Relaxed structures: P21/c La2SiO5(010) on R-3m YOF(0001)

2 cells of La2SiO5(010) on 10 of YOF(0001), with [101] along [41-50]; the film is strained by +3.8% and −3.0% in the plane and −0.8% along its normal. The learned potential PET-MAD placed the film on the substrate, for up to three pairs of terminations. DFT then relaxed up to 6 Å on each side of the interface, with the rest of the substrate held and the rest of the film rigid, and the same atoms of each slab alone.

The strained slab of P21/c La2SiO5(010) alone (40 La, 100 O and 20 Si atoms), relaxed in r2SCAN+rVV10:
160
Lattice="-1.893 9.8364 0 -11.3581 -6.5576 0 0 0 32" pbc="T T F"
O -4.692 1.961 6.79
O -11.318 3.6 6.79
O -8.72 -3.657 7.594
O -4.302 -2.412 7.649
O -10.928 -0.773 7.648
O -3.988 4.54 7.594
La -6.548 -2.721 7.685
La -1.815 5.475 7.684
La -3.942 -0.064 7.82
La -10.568 1.575 7.82
Si -9.278 -5.151 7.948
Si -4.546 3.046 7.947
O -6.191 -0.413 8.058
O -12.816 1.226 8.059
O -1.699 -0.558 8.377
O -8.325 1.082 8.377
O -10.579 -4.792 8.93
O -5.847 3.404 8.93
O -3.547 2.267 9.019
O -10.173 3.907 9.019
Si -7.303 0.075 9.147
Si -2.57 8.272 9.148
La -10.145 -2.303 9.265
La -5.412 5.894 9.265
O -1.188 4.057 9.373
O -7.813 5.696 9.373
O -7.864 -1.427 9.581
O -3.132 6.77 9.582
La -1.435 1.479 9.797
La -8.061 3.119 9.797
O -3.514 0.044 10.408
O -6.759 0.902 10.43
O -10.14 1.683 10.408
O -2.027 9.099 10.43
La -4.814 2.329 11.169
La -11.44 3.968 11.17
O -9.225 -3.391 11.307
La -6.877 -3.057 11.336
O -4.454 -2.352 11.253
O -11.08 -0.713 11.253
O -4.493 4.806 11.307
La -2.145 5.14 11.337
Si -3.922 -0.862 11.677
Si -10.547 0.778 11.677
O -2.567 2.656 11.762
O -9.192 4.296 11.762
O -0.353 1.447 12.021
O -6.979 3.086 12.021
O -4.941 0.051 12.568
O -11.567 1.691 12.568
O -2.756 -1.182 12.802
O -9.381 0.457 12.802
Si -1.434 2.312 12.89
Si -8.06 3.951 12.89
La -9.829 -2 13.195
O -7.472 -1.688 13.209
La -5.096 6.197 13.195
O -2.739 6.51 13.209
O -0.921 3.823 13.301
O -7.546 5.462 13.301
La -7.109 0.804 13.41
La -2.376 9.001 13.41
O -1.854 1.402 14.149
O -5.171 2.228 14.131
O -8.479 3.041 14.149
O -11.797 3.867 14.131
La -3.796 -0.018 14.87
La -10.422 1.622 14.87
O -8.964 -3.553 14.982
O -4.232 4.644 14.982
La -6.518 -2.818 15.087
O -10.786 -0.869 15.072
La -1.785 5.379 15.087
O -6.053 7.328 15.072
Si -9.48 -5.064 15.391
Si -4.748 3.133 15.391
O -6.067 -0.36 15.481
O -12.693 1.28 15.481
O -1.633 -0.773 15.711
O -8.259 0.867 15.711
O -3.704 2.25 16.289
O -10.329 3.889 16.289
O -10.625 -4.72 16.525
O -5.892 3.477 16.525
Si -7.216 -0.015 16.611
Si -2.483 8.182 16.611
La -10.177 -2.261 16.915
O -1.174 3.985 16.93
O -7.8 5.624 16.93
La -5.445 5.936 16.915
O -7.733 -1.525 17.02
O -3.001 6.672 17.02
La -1.541 1.496 17.134
La -8.166 3.135 17.134
O -3.476 0.072 17.852
O -6.797 0.891 17.873
O -10.101 1.712 17.852
O -2.065 9.088 17.873
La -4.853 2.315 18.592
La -11.479 3.955 18.592
O -4.423 -2.342 18.702
O -11.048 -0.702 18.702
O -9.219 -3.39 18.794
La -6.863 -3.082 18.808
O -4.486 4.807 18.794
La -2.131 5.115 18.808
Si -3.9 -0.834 19.113
Si -10.525 0.806 19.113
O -2.581 2.655 19.2
O -9.207 4.294 19.2
O -0.389 1.432 19.434
O -7.014 3.071 19.434
O -4.98 0.03 19.978
O -11.606 1.669 19.978
O -2.764 -1.179 20.233
O -9.389 0.461 20.233
Si -1.413 2.343 20.322
Si -8.038 3.982 20.322
La -9.809 -2.025 20.665
O -7.46 -1.684 20.697
O -0.89 3.834 20.731
O -7.516 5.474 20.731
La -5.077 6.172 20.665
O -2.727 6.513 20.697
La -7.138 0.792 20.827
La -2.405 8.989 20.827
O -1.823 1.44 21.586
O -5.201 2.234 21.569
O -8.448 3.08 21.586
O -11.827 3.874 21.569
La -3.898 -0.012 22.213
La -10.524 1.628 22.213
O -8.833 -3.633 22.446
O -4.101 4.564 22.446
O -10.754 -0.965 22.627
O -6.021 7.232 22.627
La -6.549 -2.778 22.737
La -1.817 5.419 22.737
Si -9.393 -5.144 22.859
Si -4.66 3.053 22.859
O -1.786 -0.786 22.969
O -8.411 0.853 22.969
O -6.114 -0.28 23.057
O -12.74 1.359 23.057
O -3.63 2.047 23.614
O -10.256 3.686 23.614
O -10.509 -4.665 23.942
O -5.776 3.532 23.942
Si -7.413 0.075 24.044
Si -2.681 8.273 24.044
La -1.396 1.549 24.168
La -8.022 3.189 24.168
La -10.146 -2.345 24.357
O -7.966 -1.418 24.387
O -1.014 3.908 24.377
O -7.64 5.548 24.377
La -5.413 5.853 24.357
O -3.233 6.779 24.387
O -7.27 1.163 25.197
O -2.537 9.36 25.197
